Relaxed point defects in TiSi2 (P6422)

Each is one defect in a periodic cell, named by the atoms that it adds and removes. Nearby atoms may have rearranged, and its site needn't be the most stable one. Unless it was free, the lattice is the bulk crystal's, which may come from another functional.

One Ti vacancy (Si48Ti23), relaxed in r2SCAN:
71
Lattice="4.7079 8.1543 0 4.7079 -8.1543 0 0 0 -13.1103" pbc="T T T"
Si 4.719 1.338 -13.095
Ti 4.708 4.077 -13.109
Si 4.696 6.816 -13.095
Si 3.508 -0.61 -10.972
Si 1.2 0.61 -10.972
Ti 3.565 -6.121 -10.934
Si 5.929 -4.753 -10.934
Si 3.487 -3.401 -10.934
Ti 5.851 -2.034 -10.934
Si 8.283 -0.652 -10.93
Si 5.841 0.652 -10.93
Ti 3.551 2.06 -10.905
Si 5.929 3.415 -10.919
Si 3.487 4.739 -10.919
Ti 5.864 6.095 -10.905
Si 3.49 -4.739 -8.741
Si 5.926 -3.415 -8.741
Ti 3.533 -2.034 -8.741
Si 1.132 -0.653 -8.733
Si 5.849 -0.659 -8.747
Si 3.576 0.653 -8.733
Si 8.275 0.659 -8.747
Ti 1.175 2.034 -8.741
Ti 5.881 2.038 -8.746
Si 3.49 3.421 -8.733
Si 5.926 4.733 -8.733
Ti 3.535 6.116 -8.746
Si 4.703 -6.835 -6.556
Ti 4.708 -4.077 -6.562
Si 2.354 -2.755 -6.555
Si 7.062 -2.761 -6.555
Si 4.712 -1.319 -6.556
Ti 2.354 0 -6.555
Ti 7.062 0 -6.555
Si 4.712 1.319 -6.555
Si 2.354 2.755 -6.555
Si 7.062 2.761 -6.555
Si 4.703 6.835 -6.555
Ti 4.708 4.077 -6.548
Ti 3.535 -6.116 -4.364
Si 5.926 -4.733 -4.378
Si 3.49 -3.421 -4.378
Ti 1.175 -2.034 -4.369
Ti 5.881 -2.038 -4.364
Si 3.576 -0.653 -4.377
Si 8.275 -0.659 -4.363
Si 1.132 0.653 -4.377
Si 5.849 0.659 -4.363
Ti 3.533 2.034 -4.369
Si 5.926 3.415 -4.369
Si 3.49 4.739 -4.369
Ti 5.864 -6.095 -2.205
Si 3.487 -4.739 -2.191
Si 5.929 -3.415 -2.191
Ti 3.551 -2.06 -2.205
Si 5.841 -0.652 -2.18
Si 8.283 0.652 -2.18
Ti 5.851 2.034 -2.176
Si 3.487 3.401 -2.176
Si 5.929 4.753 -2.176
Ti 3.565 6.121 -2.176
Si 1.2 -0.61 -2.139
Si 3.508 0.61 -2.139
Si 4.696 -6.816 -0.016
Ti 4.708 -4.077 -0.002
Si 2.354 -2.799 0
Si 7.062 -2.759 0
Si 4.719 -1.338 -0.016
Ti 7.062 0 0
Si 2.354 2.799 0
Si 7.062 2.759 0

One Si vacancy (Si47Ti24), relaxed in r2SCAN:
71
Lattice="4.7079 8.1543 0 4.7079 -8.1543 0 0 0 -13.1103" pbc="T T T"
Ti 2.324 -0.011 -13.087
Si 2.301 2.709 -13.086
Si 8.29 -0.631 -10.96
Ti 3.572 -6.124 -10.94
Si 5.927 -4.745 -10.922
Si 3.506 -3.422 -10.924
Ti 1.212 -2.027 -10.932
Ti 5.892 -2.038 -10.93
Si 3.602 -0.656 -10.928
Si 5.863 0.65 -10.935
Ti 3.571 2.048 -10.916
Si 5.956 3.414 -10.929
Si 3.506 4.741 -10.933
Si 1.243 0.656 -10.816
Ti 5.887 2.041 -8.75
Ti 3.549 6.134 -8.764
Si 3.505 -4.736 -8.748
Si 5.933 -3.41 -8.743
Ti 3.545 -2.039 -8.737
Si 1.161 -0.659 -8.728
Si 5.862 -0.656 -8.748
Si 3.573 0.662 -8.731
Si 8.277 0.677 -8.743
Ti 1.185 2.051 -8.717
Si 3.501 3.427 -8.732
Si 5.935 4.741 -8.741
Si 4.708 -6.836 -6.555
Ti 4.708 -4.061 -6.555
Si 7.066 -2.747 -6.56
Si 4.708 -1.304 -6.555
Ti 7.063 0.015 -6.563
Si 4.708 1.33 -6.555
Si 7.053 2.781 -6.565
Ti 4.708 4.095 -6.555
Si 4.708 6.849 -6.555
Si 2.35 -2.747 -6.55
Ti 2.353 0.015 -6.548
Si 2.362 2.781 -6.545
Si 5.911 -4.736 -4.362
Si 3.483 -3.41 -4.367
Ti 5.87 -2.039 -4.373
Si 3.554 -0.656 -4.362
Si 8.254 -0.659 -4.382
Si 1.139 0.677 -4.368
Si 5.843 0.662 -4.379
Ti 3.529 2.041 -4.36
Ti 8.231 2.051 -4.393
Si 5.915 3.427 -4.379
Si 3.481 4.741 -4.369
Ti 5.867 6.134 -4.346
Si 8.173 0.656 -2.294
Ti 5.844 -6.124 -2.17
Si 3.488 -4.745 -2.188
Si 5.91 -3.422 -2.186
Ti 3.524 -2.038 -2.18
Ti 8.204 -2.027 -2.178
Si 5.814 -0.656 -2.182
Si 3.553 0.65 -2.175
Ti 5.844 2.048 -2.195
Si 3.46 3.414 -2.181
Si 5.91 4.741 -2.177
Si 1.126 -0.631 -2.15
Ti 4.708 -4.092 0
Si 2.369 -2.792 0
Si 7.047 -2.792 0
Si 4.708 -1.329 0
Ti 7.091 -0.011 -0.023
Si 4.708 1.279 0
Si 7.114 2.709 -0.025
Ti 4.708 3.998 0
Si 4.708 6.654 0
